Relaxed crystal structures

AcSn3 (Pm-3m), relaxed in LDA:
{"group": "Pm-3m", "cell": {"a": 4.803}, "sites": [["Ac", "1a", 0, 0, 0], ["Sn", "3c", 0, 0.5, 0.5]]}

AcSn3 (Fm-3m), relaxed in r2SCAN:
{"group": "Fm-3m", "cell": {"a": 9.902}, "sites": [["Ac", "8c", 0.25, 0.25, 0.25], ["Sn", "24e", 0.2303, 0, 0]]}

LaSn3 (R-3m), relaxed in LDA:
{"group": "R-3m", "cell": {"a": 6.677, "c": 24.284}, "sites": [["La", "3a", 0, 0, 0], ["La", "6c", 0, 0, 0.2221], ["Sn", "9e", 0.5, 0, 0], ["Sn", "18h", 0.4871, 0.5129, 0.2228]]}

YPb3 (I4/mmm), relaxed in r2SCAN:
{"group": "I4/mmm", "cell": {"a": 4.598, "c": 10.97}, "sites": [["Y", "2a", 0, 0, 0], ["Pb", "2b", 0, 0, 0.5], ["Pb", "4d", 0, 0.5, 0.25]]}

AcPb3 (Pm-3m), relaxed in r2SCAN:
{"group": "Pm-3m", "cell": {"a": 5.05}, "sites": [["Ac", "1a", 0, 0, 0], ["Pb", "3c", 0, 0.5, 0.5]]}

AcPb3 (R-3m), relaxed in r2SCAN:
{"group": "R-3m", "cell": {"a": 7.162, "c": 26.278}, "sites": [["Ac", "3a", 0, 0, 0], ["Ac", "6c", 0, 0, 0.2221], ["Pb", "9e", 0.5, 0, 0], ["Pb", "18h", 0.4854, 0.5146, 0.2227]]}

AcPb3 (Cmcm), relaxed in r2SCAN:
{"group": "Cmcm", "cell": {"a": 4.799, "b": 24.407, "c": 4.666}, "sites": [["Ac", "4c", 0, 0.08, 0.25], ["Pb", "4c", 0, 0.4579, 0.25], ["Pb", "4c", 0, 0.6861, 0.25], ["Pb", "4c", 0, 0.8088, 0.25]]}
